Relaxed surfaces of TeZn3O4F4 (P2/c)

Miller indices refer to the conventional cell with roughly a = 9.3 Å, b = 5.7 Å, c = 5.1 Å, beta = 90.5°. A slab's termination, or an adsorbate's site, needn't be the most stable one. Unless it was free, the lattice is the bulk crystal's, which may come from another functional.

A (010) slab (16 F, 16 O, 4 Te and 12 Zn atoms), relaxed in r2SCAN+rVV10:
48
Lattice="5.0713 0 0 0.2094 9.3003 0 0 0 24.2742" pbc="T T F"
F 5.082 3.45 7.138
F 2.735 5.851 7.138
O 2.983 1.157 7.156
O 4.833 8.143 7.156
Zn 1.44 2.271 7.605
Zn 1.305 7.029 7.605
Te 3.804 0 8.336
Zn 3.908 4.65 8.277
O 0.366 1.038 8.75
F 2.312 3.578 8.741
F 0.433 5.722 8.741
O 2.379 8.262 8.75
O 2.911 1.016 9.895
F 4.784 3.559 9.933
F 3.032 5.741 9.933
O 4.906 8.284 9.895
Te 1.268 0 10.262
Zn 1.373 4.65 10.29
Zn 3.941 2.285 11.217
Zn 3.876 7.016 11.217
O 0.563 1.219 11.454
F 2.301 3.414 11.526
F 0.444 5.886 11.526
O 2.182 8.082 11.454
F 4.837 3.414 12.748
F 2.98 5.886 12.748
O 3.099 1.219 12.821
O 4.717 8.082 12.821
Zn 1.405 2.285 13.057
Zn 1.34 7.016 13.057
Te 3.804 0 14.013
Zn 3.908 4.65 13.984
F 2.248 3.559 14.341
F 0.497 5.741 14.341
O 0.375 1.016 14.38
O 2.37 8.284 14.38
O 2.901 1.038 15.525
F 4.848 3.578 15.533
F 2.969 5.722 15.533
O 4.915 8.262 15.525
Te 1.268 0 15.938
Zn 1.373 4.65 15.998
Zn 3.976 2.271 16.669
Zn 3.841 7.029 16.669
O 0.448 1.157 17.119
F 2.546 3.45 17.137
F 0.199 5.851 17.137
O 2.297 8.143 17.119

A (21-1) slab (32 F, 32 O, 8 Te and 24 Zn atoms), relaxed in r2SCAN+rVV10:
96
Lattice="7.5794 0 0 0.933 11.874 0 0 0 25.611" pbc="T T F"
F 2.397 7.515 7.195
O 5.662 1.595 7.281
O 7.917 11.137 7.362
F 3.459 5.027 7.544
O 2.931 2.123 7.607
F 7.077 8.32 7.635
Zn 2.077 3.813 8.095
F 0.62 5.262 8.061
Zn 6.367 10.018 8.114
Te 7.296 0.857 8.221
O 0.26 2.667 8.179
Zn 3.947 6.84 8.163
F 4.467 8.837 8.299
O 4.885 11.417 8.258
Zn 0.959 7.326 8.456
Te 4.28 1.37 8.564
Zn 6.597 4.179 8.723
Zn 3.215 10.332 8.756
F 5.641 5.98 8.865
O 1.251 0.209 9.079
O 4.88 3.212 9.309
F 1.658 9.242 9.257
O 6.004 0.783 9.639
F 2.641 6.703 9.688
F 6.574 9.863 10.098
O 2.31 3.888 10.173
F 7.657 7.357 10.32
O 3.49 1.472 10.396
O 7.191 4.493 10.614
F 3.705 10.522 10.717
Zn 6.174 6.206 10.969
Zn 8.297 9.224 11.03
Zn 1.821 0.411 11.076
Te 4.038 3.302 11.07
F 4.879 7.737 11.073
O 0.528 1.951 11.267
O 4.46 5.086 11.339
F 1.052 11.154 11.491
Te 0.976 3.711 11.597
Zn 3.161 6.615 11.579
Zn 5.252 9.632 11.602
Zn 6.378 0.812 11.653
F 2.239 8.381 11.974
O 5.38 2.526 12.075
F 5.798 11.535 12.242
O 1.476 5.558 12.254
O 2.679 3.14 12.506
F 6.959 9.015 12.565
F 2.207 0.358 13.046
O 6.486 6.232 13.105
O 7.69 3.814 13.357
F 4.301 9.711 13.369
O 3.785 6.846 13.536
F 6.926 0.992 13.637
Zn 6.004 2.757 14.032
Te 0.61 5.662 14.014
Zn 2.787 8.56 13.958
Zn 4.846 11.615 14.009
F 1.467 10.092 14.12
O 4.705 4.286 14.272
O 1.058 7.422 14.344
F 4.287 1.636 14.538
Te 5.127 6.071 14.541
Zn 7.344 8.961 14.535
Zn 0.868 0.148 14.581
Zn 2.991 3.167 14.642
F 6.394 10.725 14.894
O 1.974 4.879 14.997
O 5.675 7.901 15.215
F 1.508 2.015 15.291
O 6.855 5.485 15.438
F 3.524 11.383 15.513
F 6.525 2.67 15.923
O 3.161 8.59 15.972
O 4.285 6.161 16.302
F 7.507 0.131 16.354
O 7.915 9.164 16.532
F 3.524 3.393 16.746
Zn 2.568 5.193 16.888
Zn 6.884 10.915 16.855
Te 4.886 8.002 17.047
Zn 0.627 2.046 17.155
F 4.699 0.536 17.312
Zn 5.219 2.532 17.448
O 1.325 6.706 17.432
Te 1.87 8.515 17.39
O 5.213 9.83 17.353
F 0.966 4.111 17.55
Zn 7.088 5.56 17.516
Zn 3.731 11.228 17.497
F 2.088 1.053 17.976
O 6.234 7.249 18.004
F 5.707 4.345 18.067
O 2.181 10.109 18.249
O 3.503 7.777 18.33
F 6.769 1.857 18.416

A (210) slab (24 F, 24 O, 6 Te and 18 Zn atoms), relaxed in r2SCAN+rVV10:
72
Lattice="5.0713 0 0 0.2094 14.6085 0 0 0 26.012" pbc="T T F"
O 3.332 13.417 7.033
O 0.414 0.104 8.14
F 2.557 3.824 8.176
F 0.466 7.625 8.339
Te 4.057 13.772 8.607
O 2.944 1.016 8.896
F 4.927 4.835 8.947
F 3.125 8.65 8.886
O 4.825 12.029 8.935
Zn 3.922 2.822 9.012
Zn 4.104 6.61 9.034
Zn 4.084 10.258 9.069
O 0.594 2.35 9.683
F 2.351 6.173 9.723
Te 1.276 0.607 9.824
Zn 1.5 4.24 9.824
O 2.427 13.417 9.771
F 0.749 9.847 9.857
Zn 1.477 7.998 10.034
Zn 1.352 11.823 10.095
O 4.926 14.281 10.458
O 3.101 3.512 10.741
F 3.013 10.782 10.67
F 4.818 7.182 10.819
O 1.958 0.817 11.558
O 0.39 4.548 11.833
F 2.331 8.214 11.815
F 0.48 11.823 11.81
Zn 3.678 0.032 12.22
Te 3.812 3.646 12.437
O 4.494 1.928 12.514
Zn 3.886 10.889 12.472
F 3.061 12.813 12.535
O 2.916 5.462 12.6
Zn 3.928 7.304 12.645
F 4.862 9.189 12.644
Zn 1.143 1.383 13.367
O 2.155 3.226 13.412
F 0.419 14.107 13.368
O 0.578 6.76 13.498
F 2.22 10.483 13.477
Zn 1.395 12.407 13.54
Te 1.259 5.042 13.575
Zn 1.394 8.656 13.792
F 2.741 0.473 14.197
O 4.682 4.14 14.179
F 4.8 11.473 14.202
O 3.114 7.871 14.454
F 0.253 1.506 15.193
O 1.97 5.176 15.271
F 2.268 12.514 15.342
O 0.354 9.015 15.554
Zn 3.929 11.473 15.917
Zn 3.594 0.689 15.978
Zn 3.571 4.448 16.188
Te 3.795 8.08 16.188
O 2.854 9.879 16.241
F 4.532 13.449 16.155
F 2.72 2.514 16.289
O 4.477 6.337 16.329
Zn 1.197 13.038 16.943
Zn 0.967 2.078 16.978
Zn 1.149 5.866 17
F 1.946 0.038 17.126
F 0.145 3.852 17.065
O 2.127 7.671 17.116
O 0.456 11.267 17.077
Te 1.223 9.524 17.405
F 4.605 1.063 17.673
F 2.514 4.863 17.836
O 4.658 8.584 17.872
O 1.948 9.879 18.979

A (100) slab (16 F, 16 O, 4 Te and 12 Zn atoms), relaxed in r2SCAN+rVV10 with the first 28 atoms held:
48
Lattice="5.0713 0 0 0 5.6328 0 0 0 32.7152" pbc="T T F"
O 0.562 2.124 11.651
O 3.098 3.509 11.651
O 2.919 0.583 11.846
O 0.383 5.05 11.846
Te 1.268 0.926 12.867
Te 3.804 4.706 12.867
O 4.688 0.583 13.889
O 2.153 5.05 13.889
O 1.973 2.124 14.083
O 4.509 3.509 14.083
Zn 3.672 1.922 15.152
Zn 1.136 3.711 15.152
F 0.247 2.191 16.285
F 2.782 3.442 16.285
F 2.85 0.625 16.43
F 0.315 5.008 16.43
Zn 1.163 0.927 17.517
Zn 3.699 4.706 17.517
F 4.547 0.625 18.604
F 2.011 5.008 18.604
F 2.08 2.191 18.75
F 4.615 3.442 18.75
Zn 3.726 1.922 19.883
Zn 1.19 3.711 19.883
O 0.353 2.124 20.951
O 2.889 3.509 20.951
O 2.709 0.583 21.146
O 0.174 5.05 21.146
F 3.051 0.581 7.18
F 0.515 5.052 7.18
Zn 1.472 0.747 8.221
Zn 4.008 4.886 8.221
F 4.868 0.745 9.339
F 2.332 4.887 9.339
F 2.277 2.148 9.409
F 4.813 3.484 9.409
Zn 3.922 1.966 10.578
Zn 1.387 3.666 10.578
Te 1.044 0.902 22.164
Te 3.58 4.731 22.164
O 4.465 0.6 23.189
O 1.929 5.032 23.189
O 1.788 2.07 23.384
O 4.324 3.562 23.384
Zn 3.411 2.101 24.474
Zn 0.875 3.532 24.474
F 4.95 2.165 25.537
F 2.414 3.468 25.537

A (100) slab (16 F, 16 O, 4 Te and 12 Zn atoms), relaxed in r2SCAN+rVV10:
48
Lattice="5.0713 0 0 0 5.6328 0 0 0 32.8606" pbc="T T F"
Zn 1.008 1.205 8.009
F 1.906 5.192 8.085
F 2.462 2.407 8.206
F 0.017 3.028 8.224
F 4.401 0.473 8.373
Zn 1.421 3.854 9.369
Zn 3.885 1.976 9.541
O 0.646 2.057 10.485
O 3.092 3.552 10.52
O 2.925 0.59 10.781
O 0.409 5.017 10.784
Te 1.278 0.918 11.794
Te 3.812 4.707 11.769
O 4.695 0.581 12.804
O 2.17 5.048 12.817
O 1.976 2.131 12.999
O 4.515 3.487 12.967
Zn 3.673 1.923 14.068
Zn 1.136 3.712 14.059
F 0.248 2.193 15.197
F 2.788 3.445 15.195
F 2.853 0.629 15.348
F 0.312 5.007 15.337
Zn 1.162 0.926 16.429
Zn 3.7 4.706 16.432
F 4.55 0.626 17.523
F 2.009 5.004 17.512
F 2.074 2.187 17.665
F 4.614 3.44 17.664
Zn 3.726 1.921 18.802
Zn 1.189 3.71 18.793
O 0.347 2.146 19.894
O 2.886 3.502 19.862
O 2.692 0.584 20.044
O 0.167 5.052 20.057
Te 1.05 0.925 21.091
Te 3.584 4.715 21.066
O 4.453 0.616 22.077
O 1.937 5.043 22.08
O 1.77 2.081 22.341
O 4.216 3.575 22.376
Zn 0.977 3.657 23.32
Zn 3.441 1.779 23.492
F 0.461 5.159 24.488
F 4.845 2.605 24.637
F 2.4 3.226 24.654
F 2.956 0.441 24.775
Zn 3.854 4.427 24.852

A (010) slab (24 F, 24 O, 6 Te and 18 Zn atoms), relaxed in r2SCAN+rVV10 with the first 36 atoms held:
72
Lattice="5.0713 0 0 0.2094 9.3003 0 0 0 29.907" pbc="T T F"
Zn 3.935 2.285 11.242
Zn 3.881 7.016 11.242
O 0.562 1.216 11.445
O 2.183 8.084 11.445
F 2.289 3.418 11.511
F 0.456 5.883 11.511
O 3.098 1.216 12.829
F 4.825 3.418 12.763
F 2.992 5.883 12.763
O 4.718 8.084 12.829
Zn 1.399 2.285 13.032
Zn 1.346 7.016 13.032
Te 3.804 0 14.027
Zn 3.908 4.65 14.027
F 2.221 3.563 14.329
F 0.524 5.737 14.329
O 0.383 1.022 14.37
O 2.362 8.279 14.37
O 2.919 1.022 15.537
O 4.898 8.279 15.537
F 4.757 3.563 15.578
F 3.06 5.737 15.578
Te 1.268 0 15.88
Zn 1.373 4.65 15.88
Zn 3.935 2.285 16.875
Zn 3.881 7.016 16.875
O 0.562 1.216 17.078
F 2.289 3.418 17.144
F 0.456 5.883 17.144
O 2.183 8.084 17.078
F 4.825 3.418 18.396
F 2.992 5.883 18.396
O 3.098 1.216 18.462
O 4.718 8.084 18.462
Zn 1.399 2.285 18.665
Zn 1.346 7.016 18.665
F 5.081 3.448 7.137
F 2.736 5.853 7.137
O 2.985 1.156 7.152
O 4.832 8.145 7.152
Zn 1.442 2.269 7.596
Zn 1.303 7.031 7.596
Te 3.804 0 8.334
Zn 3.908 4.65 8.28
O 0.366 1.038 8.743
F 2.311 3.579 8.731
F 0.434 5.721 8.731
O 2.379 8.262 8.743
O 2.911 1.016 9.893
F 4.777 3.555 9.94
F 3.04 5.745 9.94
O 4.906 8.284 9.893
Te 1.268 0 10.251
Zn 1.373 4.65 10.269
Zn 3.908 4.65 19.638
Te 3.804 0 19.656
O 0.375 1.016 20.014
F 2.241 3.555 19.968
F 0.504 5.745 19.968
O 2.37 8.284 20.014
O 2.902 1.038 21.164
F 4.846 3.579 21.176
F 2.97 5.721 21.176
O 4.914 8.262 21.164
Te 1.268 0 21.573
Zn 1.373 4.65 21.627
Zn 3.977 2.269 22.311
Zn 3.839 7.031 22.311
O 0.449 1.156 22.755
F 2.545 3.448 22.77
F 0.2 5.853 22.77
O 2.296 8.145 22.755
